Relaxed structures from a DFT study of CH2CHC(O)CHC adsorbed on Ru(0001)

They can include metastable forms and reference structures, such as a clean host or a free molecule. Learned potentials proposed many of the starting structures, and made any amorphous part.

A slab (C5H4ORu64), relaxed in rev-vdW-DF2 with the first 32 atoms held:
74
Lattice="10.8425 0 0 -5.4212 9.3898 0 0 0 22.5" pbc="T T F"
Ru 0 1.565 6
Ru 2.711 1.565 6
Ru 5.421 1.565 6
Ru 8.132 1.565 6
Ru -1.355 3.912 6
Ru 1.355 3.912 6
Ru 4.066 3.912 6
Ru 6.777 3.912 6
Ru -2.711 6.26 6
Ru 0 6.26 6
Ru 2.711 6.26 6
Ru 5.421 6.26 6
Ru -4.066 8.607 6
Ru -1.355 8.607 6
Ru 1.355 8.607 6
Ru 4.066 8.607 6
Ru 1.355 0.783 8.138
Ru 4.066 0.783 8.138
Ru 6.777 0.783 8.138
Ru 9.487 0.783 8.138
Ru 0 3.13 8.138
Ru 2.711 3.13 8.138
Ru 5.421 3.13 8.138
Ru 8.132 3.13 8.138
Ru -1.355 5.477 8.138
Ru 1.355 5.477 8.138
Ru 4.066 5.477 8.138
Ru 6.777 5.477 8.138
Ru -2.711 7.825 8.138
Ru 0 7.825 8.138
Ru 2.711 7.825 8.138
Ru 5.421 7.825 8.138
Ru 2.721 6.242 10.242
Ru 2.717 1.544 10.284
Ru 0.009 1.558 10.271
Ru 5.429 1.562 10.25
Ru 8.137 1.558 10.267
Ru -1.35 3.907 10.276
Ru 1.374 3.91 10.275
Ru 4.068 3.917 10.29
Ru 6.783 3.904 10.265
Ru 0.012 6.241 10.269
Ru -2.701 6.255 10.267
Ru 5.416 6.252 10.274
Ru -4.049 8.6 10.272
Ru -1.354 8.607 10.269
Ru 1.353 8.621 10.271
Ru 4.081 8.609 10.255
Ru 1.351 0.769 12.327
Ru 4.063 0.797 12.341
Ru 9.52 0.8 12.316
Ru 0.01 3.129 12.333
Ru 2.709 3.082 12.333
Ru 8.15 3.14 12.325
Ru 5.414 3.151 12.334
Ru -1.35 5.439 12.326
Ru 6.755 5.478 12.335
Ru -2.733 7.805 12.322
Ru -0.034 7.791 12.327
Ru 5.467 7.847 12.323
Ru 2.741 7.86 12.327
Ru 1.285 5.411 12.408
Ru 4.131 5.441 12.435
Ru 6.79 0.811 12.467
C 2.685 6.216 13.613
C 5.756 1.114 14.421
C 2.623 7.398 14.439
O 0.216 7.694 14.354
C 1.414 8.224 14.449
C 6.928 0.297 14.584
H 4.777 0.61 14.556
H 5.777 2.125 14.841
H 7.832 0.708 15.04
H 3.478 7.721 15.04

A slab (C5H4ORu64), relaxed in rev-vdW-DF2 with the first 32 atoms held:
74
Lattice="10.8425 0 0 -5.4212 9.3898 0 0 0 22.5" pbc="T T F"
Ru 0 1.565 6
Ru 2.711 1.565 6
Ru 5.421 1.565 6
Ru 8.132 1.565 6
Ru -1.355 3.912 6
Ru 1.355 3.912 6
Ru 4.066 3.912 6
Ru 6.777 3.912 6
Ru -2.711 6.26 6
Ru 0 6.26 6
Ru 2.711 6.26 6
Ru 5.421 6.26 6
Ru -4.066 8.607 6
Ru -1.355 8.607 6
Ru 1.355 8.607 6
Ru 4.066 8.607 6
Ru 1.355 0.783 8.138
Ru 4.066 0.783 8.138
Ru 6.777 0.783 8.138
Ru 9.487 0.783 8.138
Ru 0 3.13 8.138
Ru 2.711 3.13 8.138
Ru 5.421 3.13 8.138
Ru 8.132 3.13 8.138
Ru -1.355 5.477 8.138
Ru 1.355 5.477 8.138
Ru 4.066 5.477 8.138
Ru 6.777 5.477 8.138
Ru -2.711 7.825 8.138
Ru 0 7.825 8.138
Ru 2.711 7.825 8.138
Ru 5.421 7.825 8.138
Ru 5.42 1.568 10.235
Ru 0.006 6.237 10.236
Ru 0.008 1.545 10.282
Ru 2.711 1.556 10.272
Ru 8.133 1.555 10.28
Ru -1.351 3.914 10.282
Ru 1.353 3.91 10.28
Ru 4.073 3.908 10.277
Ru 6.783 3.903 10.266
Ru -2.692 6.245 10.277
Ru 2.711 6.253 10.278
Ru 5.432 6.255 10.265
Ru -4.066 8.602 10.271
Ru -1.357 8.606 10.261
Ru 1.376 8.621 10.27
Ru 4.08 8.605 10.266
Ru 1.365 0.773 12.327
Ru 4.053 0.783 12.345
Ru 9.515 0.795 12.324
Ru -0.004 3.074 12.333
Ru 2.691 3.142 12.327
Ru 5.43 3.143 12.327
Ru 8.153 3.151 12.339
Ru 4.066 5.443 12.323
Ru 6.806 5.476 12.336
Ru -2.751 7.835 12.321
Ru -0.018 7.846 12.311
Ru 5.447 7.812 12.321
Ru -1.419 5.433 12.433
Ru 1.431 5.416 12.409
Ru 2.756 7.812 12.353
Ru 6.77 0.802 12.462
C 0.021 6.217 13.605
C 5.528 1.127 14.291
H 4.516 0.638 14.387
C 0.075 7.411 14.42
O 2.483 7.674 14.388
C 1.29 8.228 14.435
C 6.684 0.305 14.564
H 5.518 2.125 14.748
H -0.779 7.723 15.03
H 7.528 0.735 15.111

A slab (C5H4ORu64), relaxed in rev-vdW-DF2 with the first 32 atoms held:
74
Lattice="10.8425 0 0 -5.4212 9.3898 0 0 0 22.5" pbc="T T F"
Ru 0 1.565 6
Ru 2.711 1.565 6
Ru 5.421 1.565 6
Ru 8.132 1.565 6
Ru -1.355 3.912 6
Ru 1.355 3.912 6
Ru 4.066 3.912 6
Ru 6.777 3.912 6
Ru -2.711 6.26 6
Ru 0 6.26 6
Ru 2.711 6.26 6
Ru 5.421 6.26 6
Ru -4.066 8.607 6
Ru -1.355 8.607 6
Ru 1.355 8.607 6
Ru 4.066 8.607 6
Ru 1.355 0.783 8.138
Ru 4.066 0.783 8.138
Ru 6.777 0.783 8.138
Ru 9.487 0.783 8.138
Ru 0 3.13 8.138
Ru 2.711 3.13 8.138
Ru 5.421 3.13 8.138
Ru 8.132 3.13 8.138
Ru -1.355 5.477 8.138
Ru 1.355 5.477 8.138
Ru 4.066 5.477 8.138
Ru 6.777 5.477 8.138
Ru -2.711 7.825 8.138
Ru 0 7.825 8.138
Ru 2.711 7.825 8.138
Ru 5.421 7.825 8.138
Ru 5.434 6.234 10.231
Ru 1.343 8.612 10.236
Ru 0.004 1.563 10.271
Ru 2.721 1.56 10.275
Ru 5.429 1.553 10.277
Ru 8.146 1.562 10.289
Ru -1.351 3.906 10.273
Ru 1.361 3.906 10.276
Ru 4.081 3.912 10.271
Ru 6.782 3.916 10.285
Ru -2.717 6.247 10.278
Ru 2.728 6.247 10.274
Ru 0.008 6.259 10.272
Ru -4.042 8.61 10.252
Ru -1.34 8.599 10.275
Ru 4.057 8.616 10.254
Ru 1.39 0.791 12.317
Ru 4.05 0.78 12.328
Ru 6.764 0.8 12.35
Ru 0.005 3.146 12.329
Ru 2.729 3.14 12.333
Ru 5.428 3.08 12.328
Ru 8.123 3.165 12.341
Ru 1.369 5.421 12.325
Ru -1.38 5.473 12.337
Ru -2.66 7.842 12.318
Ru 5.446 7.865 12.28
Ru 9.527 0.789 12.398
Ru 4.01 5.435 12.41
Ru -0.018 7.816 12.352
Ru 2.684 7.801 12.372
Ru 6.818 5.459 12.454
C 5.365 6.294 13.635
C 1.562 8.557 14.188
H 7.035 0.259 14.439
O 9.62 0.291 14.437
C 5.292 7.52 14.4
C 4.071 8.365 14.415
C 2.748 7.773 14.496
H 0.61 8.119 14.555
H 2.647 6.782 14.944
H 6.132 7.867 15.011

A slab (C5H4ORu64), relaxed in rev-vdW-DF2 with the first 32 atoms held:
74
Lattice="10.8425 0 0 -5.4212 9.3898 0 0 0 22.5" pbc="T T F"
Ru 0 1.565 6
Ru 2.711 1.565 6
Ru 5.421 1.565 6
Ru 8.132 1.565 6
Ru -1.355 3.912 6
Ru 1.355 3.912 6
Ru 4.066 3.912 6
Ru 6.777 3.912 6
Ru -2.711 6.26 6
Ru 0 6.26 6
Ru 2.711 6.26 6
Ru 5.421 6.26 6
Ru -4.066 8.607 6
Ru -1.355 8.607 6
Ru 1.355 8.607 6
Ru 4.066 8.607 6
Ru 1.355 0.783 8.138
Ru 4.066 0.783 8.138
Ru 6.777 0.783 8.138
Ru 9.487 0.783 8.138
Ru 0 3.13 8.138
Ru 2.711 3.13 8.138
Ru 5.421 3.13 8.138
Ru 8.132 3.13 8.138
Ru -1.355 5.477 8.138
Ru 1.355 5.477 8.138
Ru 4.066 5.477 8.138
Ru 6.777 5.477 8.138
Ru -2.711 7.825 8.138
Ru 0 7.825 8.138
Ru 2.711 7.825 8.138
Ru 5.421 7.825 8.138
Ru 0.006 1.581 10.24
Ru 2.727 1.569 10.247
Ru 4.066 8.577 10.226
Ru 5.42 1.562 10.271
Ru 8.12 1.573 10.25
Ru -1.335 3.909 10.284
Ru 1.354 3.909 10.282
Ru 4.076 3.899 10.277
Ru 6.784 3.908 10.278
Ru -2.7 6.252 10.286
Ru 0.01 6.255 10.27
Ru 2.718 6.259 10.277
Ru 5.417 6.266 10.274
Ru -4.074 8.581 10.263
Ru -1.342 8.598 10.275
Ru 1.371 8.59 10.281
Ru 1.395 0.785 12.287
Ru 4.095 0.789 12.315
Ru 6.742 0.799 12.321
Ru 9.467 0.819 12.278
Ru 2.744 3.146 12.319
Ru 5.428 3.118 12.332
Ru 8.11 3.143 12.324
Ru 4.075 5.437 12.33
Ru 6.771 5.447 12.329
Ru -1.338 5.478 12.334
Ru 1.369 5.497 12.347
Ru 0.038 7.822 12.342
Ru 0.009 3.11 12.439
Ru -2.717 7.804 12.37
Ru 2.668 7.796 12.44
Ru 5.508 7.8 12.507
C 4.05 8.633 13.638
C -4.104 8.336 14.275
C 1.299 0.436 14.393
C 9.598 0.462 14.386
C 0.051 1.182 14.398
H -3.022 7.972 14.371
O 0.052 2.499 14.492
H 2.129 0.948 14.895
H 8.793 0.878 15.001
H 6.216 7.738 15.041

A slab (C5H4ORu64), relaxed in rev-vdW-DF2 with the first 32 atoms held:
74
Lattice="10.8425 0 0 -5.4212 9.3898 0 0 0 22.5" pbc="T T F"
Ru 0 1.565 6
Ru 2.711 1.565 6
Ru 5.421 1.565 6
Ru 8.132 1.565 6
Ru -1.355 3.912 6
Ru 1.355 3.912 6
Ru 4.066 3.912 6
Ru 6.777 3.912 6
Ru -2.711 6.26 6
Ru 0 6.26 6
Ru 2.711 6.26 6
Ru 5.421 6.26 6
Ru -4.066 8.607 6
Ru -1.355 8.607 6
Ru 1.355 8.607 6
Ru 4.066 8.607 6
Ru 1.355 0.783 8.138
Ru 4.066 0.783 8.138
Ru 6.777 0.783 8.138
Ru 9.487 0.783 8.138
Ru 0 3.13 8.138
Ru 2.711 3.13 8.138
Ru 5.421 3.13 8.138
Ru 8.132 3.13 8.138
Ru -1.355 5.477 8.138
Ru 1.355 5.477 8.138
Ru 4.066 5.477 8.138
Ru 6.777 5.477 8.138
Ru -2.711 7.825 8.138
Ru 0 7.825 8.138
Ru 2.711 7.825 8.138
Ru 5.421 7.825 8.138
Ru 1.349 3.907 10.235
Ru 0.007 1.563 10.269
Ru 2.716 1.557 10.269
Ru 5.428 1.567 10.278
Ru 8.141 1.563 10.261
Ru -1.348 3.908 10.263
Ru 4.067 3.907 10.276
Ru 6.781 3.908 10.268
Ru 0.015 6.247 10.279
Ru -2.71 6.259 10.276
Ru 2.71 6.252 10.274
Ru 5.436 6.261 10.269
Ru -4.057 8.597 10.274
Ru -1.352 8.602 10.277
Ru 1.362 8.599 10.256
Ru 4.066 8.603 10.265
Ru 1.36 0.745 12.325
Ru 4.074 0.773 12.325
Ru 6.779 0.795 12.32
Ru 9.506 0.811 12.33
Ru 5.442 3.104 12.332
Ru 8.141 3.13 12.341
Ru -1.386 5.493 12.329
Ru 6.817 5.471 12.32
Ru -2.705 7.822 12.333
Ru -0.029 7.843 12.322
Ru 5.452 7.851 12.318
Ru -0.086 3.064 12.406
Ru 2.759 3.106 12.367
Ru 4.144 5.476 12.354
Ru 2.697 7.854 12.361
Ru 1.359 5.555 12.469
C 1.232 3.824 13.612
C 2.356 3.782 14.47
C 2.927 5.157 14.509
O 4.211 5.372 14.452
C 1.99 6.267 14.546
C 2.526 7.634 14.502
H 3.553 7.731 14.883
H 1.862 8.39 14.937
H 1.04 6.079 15.058
H 2.596 3.027 15.224
